Relaxed structures: CrAuSe4

In CrAuSe4, one Cr atom in 4 was replaced by Nb, Mo or Ta. All runs used one cell of 24 atoms, in which the atoms and the lattice relaxed.

Nb substituting for Cr in CrAuSe4 (P2/m), 1 in 4, spin-polarized, relaxed in r2SCAN:
{"group": "C2", "cell": {"a": 10.328, "b": 7.426, "c": 15.221, "beta": 107.71}, "sites": [["Au", "4c", 0.125, 0.1263, 0.2525], ["Au", "4c", 0.1252, 0.6239, 0.2531], ["Cr", "2a", 0, 0.3781, 0], ["Cr", "4c", 0.2498, 0.8752, 0.5004], ["Nb", "2a", 0, 0.8711, 0], ["Se", "4c", 0.0203, 0.3758, 0.8369], ["Se", "4c", 0.0228, 0.8744, 0.8326], ["Se", "4c", 0.0705, 0.1256, 0.4491], ["Se", "4c", 0.0705, 0.6248, 0.4491], ["Se", "4c", 0.183, 0.1316, 0.0532], ["Se", "4c", 0.187, 0.6221, 0.0559], ["Se", "4c", 0.226, 0.8749, 0.6601], ["Se", "4c", 0.2292, 0.3754, 0.6613]]}

Nb substituting for Cr in CrAuSe4 (P2/m), 1 in 4, spin-polarized, relaxed in PBEsol:
{"group": "C2", "cell": {"a": 10.162, "b": 7.309, "c": 14.785, "beta": 108.74}, "sites": [["Au", "4c", 0.1208, 0.1262, 0.2519], ["Au", "4c", 0.1226, 0.6236, 0.2532], ["Cr", "2a", 0, 0.3886, 0], ["Cr", "4c", 0.2496, 0.876, 0.5006], ["Nb", "2a", 0, 0.8533, 0], ["Se", "4c", 0.0321, 0.3774, 0.841], ["Se", "4c", 0.036, 0.8724, 0.8341], ["Se", "4c", 0.0704, 0.6261, 0.4455], ["Se", "4c", 0.0707, 0.126, 0.4455], ["Se", "4c", 0.1718, 0.1329, 0.0561], ["Se", "4c", 0.1921, 0.6228, 0.0596], ["Se", "4c", 0.2193, 0.8743, 0.6595], ["Se", "4c", 0.223, 0.376, 0.6588]]}

Mo substituting for Cr in CrAuSe4 (P2/m), 1 in 4, spin-polarized, relaxed in r2SCAN:
{"group": "C2/m", "cell": {"a": 10.236, "b": 7.46, "c": 15.159, "beta": 107.81}, "sites": [["Au", "8j", 0.1252, 0.2506, 0.2517], ["Cr", "2b", 0, 0.5, 0], ["Cr", "4i", 0.2499, 0, 0.5003], ["Mo", "2a", 0, 0, 0], ["Se", "4i", 0.0215, 0.5, 0.8369], ["Se", "4i", 0.0234, 0, 0.8342], ["Se", "4i", 0.2263, 0, 0.6612], ["Se", "4i", 0.2279, 0.5, 0.6618], ["Se", "8j", 0.0701, 0.2502, 0.4486], ["Se", "8j", 0.1833, 0.2544, 0.0535]]}

Mo substituting for Cr in CrAuSe4 (P2/m), 1 in 4, spin-polarized, relaxed in PBEsol:
{"group": "C2/m", "cell": {"a": 10.042, "b": 7.337, "c": 14.807, "beta": 108.76}, "sites": [["Au", "8j", 0.1213, 0.2514, 0.7522], ["Cr", "2d", 0, 0.5, 0.5], ["Cr", "4i", 0.2497, 0, 0.0007], ["Mo", "2c", 0, 0, 0.5], ["Se", "4i", 0.0329, 0.5, 0.3408], ["Se", "4i", 0.0341, 0, 0.3383], ["Se", "4i", 0.2188, 0, 0.1588], ["Se", "4i", 0.2235, 0.5, 0.1596], ["Se", "8j", 0.0699, 0.25, 0.9453], ["Se", "8j", 0.1805, 0.2491, 0.5559]]}

Ta substituting for Cr in CrAuSe4 (P2/m), 1 in 4, spin-polarized, relaxed in r2SCAN:
{"group": "C2/m", "cell": {"a": 10.411, "b": 7.401, "c": 15.225, "beta": 108.51}, "sites": [["Au", "8j", 0.1202, 0.2512, 0.2523], ["Cr", "2b", 0, 0.5, 0], ["Cr", "4i", 0.2495, 0, 0.5004], ["Se", "4i", 0.0259, 0.5, 0.8385], ["Se", "4i", 0.0278, 0, 0.8356], ["Se", "4i", 0.229, 0, 0.6614], ["Se", "4i", 0.2323, 0.5, 0.6611], ["Se", "8j", 0.0694, 0.2501, 0.4489], ["Se", "8j", 0.1791, 0.2496, 0.054], ["Ta", "2a", 0, 0, 0]]}

Ta substituting for Cr in CrAuSe4 (P2/m), 1 in 4, spin-polarized, relaxed in PBEsol:
{"group": "C2/m", "cell": {"a": 10.177, "b": 7.317, "c": 14.783, "beta": 108.79}, "sites": [["Au", "8j", 0.1218, 0.2514, 0.2526], ["Cr", "2b", 0, 0.5, 0], ["Cr", "4i", 0.2497, 0, 0.5007], ["Se", "4i", 0.032, 0.5, 0.8408], ["Se", "4i", 0.0354, 0, 0.8347], ["Se", "4i", 0.2195, 0, 0.6595], ["Se", "4i", 0.2231, 0.5, 0.6586], ["Se", "8j", 0.0707, 0.2498, 0.4456], ["Se", "8j", 0.1814, 0.2538, 0.0583], ["Ta", "2a", 0, 0, 0]]}
